Relaxed structures: Cmcm TiSi2(010) on P-4m2 InGaAs2(100) [zincblende (110)]

6 cells of TiSi2(010) on 3 of InGaAs2(100), with [001] along [011]; the film is strained by +1.5% and −3.9% in the plane and +1.2% along its normal. The learned potential PET-MAD placed the film on the substrate, for up to three pairs of terminations. DFT then relaxed up to 6 Å on each side of the interface, with the rest of the substrate held and the rest of the film rigid, and the same atoms of each slab alone.

The strained slab of Cmcm TiSi2(010) alone (48 Si and 24 Ti atoms), relaxed in r2SCAN+rVV10:
72
Lattice="4.1287 5.929 0 -8.2574 5.929 0 0 0 25.6" pbc="T T F"
Ti -0.925 2.809 7.048
Ti -3.676 4.786 7.035
Ti 1.146 5.774 7.05
Ti -6.429 6.763 7.045
Ti -1.611 7.752 7.031
Ti -4.369 9.73 7.047
Si -1.264 5.279 7.144
Si -1.959 10.223 7.125
Si 1.478 3.308 7.32
Si 3.555 6.265 7.328
Si -4.017 7.255 7.379
Si 0.792 8.249 7.373
Si 0.453 1.823 9.014
Si -2.281 3.829 8.992
Si 2.516 4.786 9.017
Si -5.073 5.741 8.987
Si -0.256 6.734 8.99
Si -2.965 8.771 8.985
Ti 0.113 4.289 9.708
Ti -2.656 6.278 9.703
Ti 2.167 7.262 9.698
Ti -5.389 8.24 9.697
Ti -0.567 9.224 9.705
Ti -3.338 11.215 9.709
Si -0.925 2.811 11.67
Si 1.485 3.304 11.742
Si -3.676 4.787 11.67
Si -1.269 5.282 11.74
Si 1.139 5.776 11.67
Si 3.549 6.269 11.742
Si -6.428 6.763 11.67
Si -4.019 7.256 11.741
Si -1.612 7.751 11.67
Si 0.795 8.246 11.741
Si -4.363 9.727 11.67
Si -1.955 10.221 11.74
Ti 0.452 1.822 13.693
Ti -2.3 3.799 13.693
Ti 2.516 4.787 13.693
Ti -5.053 5.775 13.693
Ti -0.236 6.763 13.693
Ti -2.989 8.74 13.693
Si 0.108 4.293 14.343
Si -2.645 6.269 14.343
Si 2.172 7.257 14.343
Si -5.397 8.246 14.343
Si -0.58 9.234 14.343
Si -3.333 11.21 14.343
Si -0.925 2.809 15.922
Si -3.678 4.785 15.922
Si 1.139 5.773 15.922
Si -6.43 6.762 15.922
Si -1.613 7.75 15.922
Si -4.366 9.726 15.922
Ti 1.485 3.302 16.481
Ti -1.267 5.278 16.481
Ti 3.55 6.266 16.481
Ti -4.02 7.255 16.481
Ti 0.797 8.243 16.481
Ti -1.955 10.219 16.481
Si 0.459 1.819 18.502
Si -2.293 3.796 18.502
Si 0.11 4.292 18.531
Si 2.524 4.784 18.502
Si -5.046 5.772 18.502
Si -2.642 6.268 18.531
Si -0.229 6.76 18.502
Si 2.175 7.256 18.531
Si -5.395 8.245 18.531
Si -2.981 8.737 18.502
Si -0.578 9.233 18.531
Si -3.33 11.209 18.531

The interface (36 As, 18 Ga, 18 In, 48 Si and 24 Ti atoms), relaxed in r2SCAN+rVV10:
144
Lattice="4.1287 5.929 0 -8.2574 5.929 0 0 0 50.4" pbc="T T F"
As -0.004 1.472 6.78
As -4.133 7.401 6.78
As -0.004 7.401 6.78
Ga -2.068 2.571 7.549
Ga -6.197 8.5 7.549
Ga -2.068 8.5 7.549
In 0.001 0.029 9.015
In -4.128 5.958 9.015
In 0.001 5.958 9.015
As -2.065 4.346 9.21
As 2.063 4.346 9.21
As -2.065 10.274 9.21
As 0.002 1.565 11.186
As -4.127 7.494 11.186
As 0.002 7.494 11.186
Ga -2.063 2.944 11.251
Ga -6.191 8.873 11.251
Ga -2.063 8.873 11.251
In 0 0 13.287
As -2.064 4.327 13.287
As 2.064 4.327 13.287
In -4.129 5.929 13.287
In 0 5.929 13.287
As -2.064 10.256 13.287
As 0 1.602 15.351
Ga -2.064 2.965 15.351
Ga 2.064 2.965 15.351
As -4.129 7.531 15.351
As 0 7.531 15.351
Ga -2.064 8.893 15.351
In 0 0 17.416
As -2.064 4.327 17.416
As 2.064 4.327 17.416
In -4.129 5.929 17.416
In 0 5.929 17.416
As -2.064 10.256 17.416
As 0 1.602 19.48
Ga -2.064 2.965 19.48
Ga 2.064 2.965 19.48
As -4.129 7.531 19.48
As 0 7.531 19.48
Ga -2.064 8.893 19.48
In 0 0 21.544
As -2.064 4.327 21.544
As 2.064 4.327 21.544
In -4.129 5.929 21.544
In 0 5.929 21.544
As -2.064 10.256 21.544
As 0 1.602 23.609
Ga -2.064 2.965 23.609
Ga 2.064 2.965 23.609
As -4.129 7.531 23.609
As 0 7.531 23.609
Ga -2.064 8.893 23.609
In -0.064 5.894 25.641
As -1.993 10.297 25.636
In -4.12 11.762 25.573
As -2.115 4.276 25.736
As 2.021 4.33 25.651
In -4.091 6.009 25.731
As 0.05 1.498 27.589
Ga -2.063 2.724 27.698
Ga 1.981 3.01 27.736
As -0.121 7.46 27.736
As -4.104 7.75 27.704
Ga -2.019 9.087 27.78
In -0.232 0.196 29.805
In -0.623 5.924 29.817
As 2.04 4.204 29.875
As -5.795 4.556 29.855
In -3.865 6.447 29.938
As -2.009 3.167 30.153
Ti -4.181 3.763 31.878
Ti 0.571 4.64 32.03
Ti -4.909 8.699 32.041
Ti -1.452 1.739 32.114
Ti -6.949 5.635 32.087
Ti -2.151 6.638 32.2
Si -2.485 9.106 32.509
Si 0.981 2.165 32.599
Si 3.016 5.195 32.619
Si -4.586 6.225 32.645
Si 0.26 7.163 32.61
Si -1.821 4.214 32.693
Si -5.597 4.661 34.133
Si -0.075 0.724 34.191
Si -2.86 2.72 34.197
Si 1.978 3.703 34.158
Si -0.759 5.7 34.232
Si -3.531 7.687 34.182
Ti -0.433 3.209 34.863
Ti -3.193 5.188 34.875
Ti 1.633 6.176 34.87
Ti -5.933 7.159 34.868
Ti -1.117 8.159 34.877
Ti -3.872 10.124 34.876
Si -1.464 1.73 36.829
Si -4.218 3.708 36.835
Si 0.599 4.69 36.832
Si -6.966 5.676 36.828
Si -2.15 6.671 36.84
Si -4.904 8.65 36.832
Si 0.945 2.221 36.888
Si -1.809 4.201 36.895
Si 3.014 5.191 36.89
Si -4.558 6.181 36.896
Si 0.258 7.167 36.896
Si -2.496 9.14 36.892
Ti -0.087 0.741 38.852
Ti -2.839 2.717 38.852
Ti 1.977 3.705 38.852
Ti -5.592 4.694 38.852
Ti -0.775 5.682 38.852
Ti -3.527 7.658 38.852
Si -0.431 3.211 39.501
Si -3.183 5.188 39.501
Si 1.633 6.176 39.501
Si -5.936 7.164 39.501
Si -1.119 8.152 39.501
Si -3.872 10.129 39.501
Si -1.464 1.727 41.08
Si -4.216 3.704 41.08
Si 0.6 4.692 41.08
Si -6.969 5.68 41.08
Si -2.152 6.668 41.08
Si -4.905 8.645 41.08
Ti 0.946 2.22 41.64
Ti -1.806 4.197 41.64
Ti 3.011 5.185 41.64
Ti -4.559 6.173 41.64
Ti 0.258 7.161 41.64
Ti -2.494 9.138 41.64
Si -0.08 0.738 43.66
Si -2.832 2.714 43.66
Si -0.429 3.21 43.69
Si 1.985 3.702 43.66
Si -5.585 4.691 43.66
Si -3.181 5.187 43.69
Si -0.768 5.679 43.66
Si 1.636 6.175 43.69
Si -5.934 7.163 43.69
Si -3.52 7.655 43.66
Si -1.117 8.151 43.69
Si -3.869 10.128 43.69

The interface (36 As, 18 Ga, 18 In, 48 Si and 24 Ti atoms), relaxed in r2SCAN+rVV10:
144
Lattice="4.1287 5.929 0 -8.2574 5.929 0 0 0 50.4" pbc="T T F"
As -2.07 4.101 6.756
As 2.058 4.101 6.756
As -2.07 10.031 6.756
In -4.135 5.509 7.394
In -0.006 5.509 7.394
In -4.135 11.438 7.394
As 0 1.605 9.003
Ga -2.063 2.978 8.956
Ga 2.066 2.978 8.956
As -4.128 7.534 9.003
As 0 7.534 9.003
Ga -2.063 8.907 8.956
As -2.064 4.307 11.072
As 2.065 4.307 11.072
In -4.128 5.923 11.095
In 0.001 5.923 11.095
As -2.064 10.236 11.072
In -4.128 11.852 11.095
As 0 1.602 13.144
Ga -2.064 2.965 13.144
Ga 2.064 2.965 13.144
As -4.129 7.531 13.144
As 0 7.531 13.144
Ga -2.064 8.893 13.144
In 0 0 15.208
As -2.064 4.327 15.208
As 2.064 4.327 15.208
In -4.129 5.929 15.208
In 0 5.929 15.208
As -2.064 10.256 15.208
As 0 1.602 17.273
Ga -2.064 2.965 17.273
Ga 2.064 2.965 17.273
As -4.129 7.531 17.273
As 0 7.531 17.273
Ga -2.064 8.893 17.273
In 0 0 19.337
As -2.064 4.327 19.337
As 2.064 4.327 19.337
In -4.129 5.929 19.337
In 0 5.929 19.337
As -2.064 10.256 19.337
As 0 1.602 21.401
Ga -2.064 2.965 21.401
Ga 2.064 2.965 21.401
As -4.129 7.531 21.401
As 0 7.531 21.401
Ga -2.064 8.893 21.401
In 0 0 23.466
As -2.064 4.327 23.466
As 2.064 4.327 23.466
In -4.129 5.929 23.466
In 0 5.929 23.466
As -2.064 10.256 23.466
As -0.002 1.601 25.517
Ga -2.042 2.986 25.513
Ga 2.049 2.953 25.505
As 0.035 7.529 25.537
Ga -2.055 8.813 25.486
As -4.148 7.491 25.578
As 2.093 4.328 27.523
In -4.066 11.78 27.506
As -2.001 4.329 27.565
In -4.131 5.815 27.608
In 0.048 5.957 27.623
As -2.056 10.13 27.566
As 0.235 1.38 29.634
Ga -1.662 2.934 29.581
Ga 1.697 3.444 29.788
As 0.377 7.43 29.888
Ga -2.56 9.447 29.858
As -4.163 6.943 30.032
Si -3.864 10.889 31.217
Si -0.293 3.87 31.461
Si -0.87 8.731 31.464
Si -2.829 5.743 31.632
Si -5.709 7.779 31.648
Si 1.9 6.701 31.695
Ti 0.146 1.325 32.342
Ti 2.157 4.256 32.3
Ti -5.301 5.301 32.254
Ti -3.253 8.215 32.3
Ti -2.599 3.287 32.363
Ti -0.49 6.33 32.367
Si -4.309 6.749 34.23
Si -2.247 9.729 34.206
Si -1.221 2.32 34.337
Si 1.186 2.8 34.27
Si -3.98 4.292 34.322
Si -1.567 4.782 34.274
Si 0.837 5.273 34.331
Si 3.257 5.767 34.261
Si -6.717 6.248 34.296
Si -1.906 7.264 34.332
Si 0.504 7.748 34.288
Si -4.65 9.226 34.287
Ti -0.186 3.795 36.335
Ti -2.94 5.773 36.319
Ti 1.879 6.757 36.33
Ti -5.684 7.742 36.306
Ti -0.875 8.745 36.326
Ti -3.623 10.708 36.31
Si 0.159 1.324 36.934
Si -2.593 3.3 36.934
Si 2.224 4.288 36.934
Si -5.345 5.277 36.934
Si -0.529 6.265 36.934
Si -3.281 8.241 36.934
Si 1.192 2.805 38.494
Si -1.56 4.781 38.494
Si 3.257 5.769 38.494
Si -4.312 6.758 38.494
Si 0.504 7.746 38.494
Si -2.248 9.722 38.494
Ti -1.214 2.311 39.104
Ti -3.967 4.287 39.104
Ti 0.85 5.275 39.104
Ti -6.719 6.263 39.104
Ti -1.902 7.251 39.104
Ti -4.655 9.228 39.104
Si 0.164 1.324 41.146
Si -2.588 3.3 41.146
Si -0.178 3.794 41.085
Si 2.228 4.288 41.146
Si -5.341 5.277 41.146
Si -2.931 5.77 41.085
Si -0.524 6.265 41.146
Si 1.886 6.758 41.085
Si -5.683 7.746 41.085
Si -3.277 8.241 41.146
Si -0.866 8.735 41.085
Si -3.619 10.711 41.085
Ti 1.194 2.801 43.081
Ti -1.559 4.777 43.081
Ti 3.258 5.765 43.081
Ti -4.311 6.753 43.081
Ti 0.506 7.741 43.081
Ti -2.247 9.718 43.081
Si -1.214 2.306 43.713
Si -3.966 4.282 43.713
Si 0.85 5.27 43.713
Si -6.719 6.259 43.713
Si -1.902 7.247 43.713
Si -4.654 9.223 43.713

The strained slab of Cmcm TiSi2(010) alone (48 Si and 24 Ti atoms), relaxed in r2SCAN+rVV10:
72
Lattice="4.1287 5.929 0 -8.2574 5.929 0 0 0 25.6" pbc="T T F"
Si -0.174 3.722 6.917
Si -2.926 5.699 6.917
Si 1.89 6.687 6.917
Si -5.679 7.675 6.917
Si -0.862 8.663 6.917
Si -3.614 10.639 6.917
Ti 0.17 1.252 7.402
Ti -2.582 3.228 7.402
Ti 2.234 4.216 7.402
Ti -5.335 5.204 7.402
Ti -0.518 6.193 7.402
Ti -3.27 8.169 7.402
Si -1.206 2.24 9.403
Si 1.202 2.734 9.364
Si -3.959 4.216 9.403
Si -1.551 4.711 9.364
Si 0.858 5.205 9.403
Si 3.266 5.699 9.364
Si -6.711 6.193 9.403
Si -4.303 6.687 9.364
Si -1.894 7.181 9.403
Si 0.514 7.675 9.364
Si -4.647 9.157 9.403
Si -2.239 9.651 9.364
Ti -0.175 3.723 11.38
Ti -2.927 5.699 11.38
Ti 1.89 6.687 11.38
Ti -5.68 7.675 11.38
Ti -0.863 8.664 11.38
Ti -3.615 10.64 11.38
Si 0.169 1.252 12.024
Si -2.584 3.229 12.024
Si 2.233 4.217 12.024
Si -5.336 5.205 12.024
Si -0.519 6.193 12.024
Si -3.272 8.17 12.024
Si 1.202 2.733 13.584
Si -1.551 4.71 13.584
Si 3.266 5.698 13.584
Si -4.303 6.686 13.584
Si 0.514 7.674 13.584
Si -2.239 9.651 13.584
Ti -1.205 2.239 14.194
Ti -3.957 4.215 14.194
Ti 0.86 5.204 14.194
Ti -6.709 6.192 14.194
Ti -1.893 7.18 14.194
Ti -4.645 9.156 14.194
Si 0.173 1.252 16.235
Si -2.579 3.229 16.235
Si -0.169 3.722 16.175
Si 2.238 4.217 16.235
Si -5.332 5.205 16.235
Si -2.921 5.699 16.175
Si -0.515 6.193 16.235
Si 1.896 6.687 16.175
Si -5.674 7.675 16.175
Si -3.267 8.17 16.235
Si -0.857 8.663 16.175
Si -3.609 10.639 16.175
Ti 1.203 2.729 18.171
Ti -1.549 4.705 18.171
Ti 3.268 5.694 18.171
Ti -4.302 6.682 18.171
Ti 0.515 7.67 18.171
Ti -2.237 9.646 18.171
Si -1.204 2.235 18.803
Si -3.957 4.211 18.803
Si 0.86 5.199 18.803
Si -6.709 6.187 18.803
Si -1.893 7.175 18.803
Si -4.645 9.152 18.803
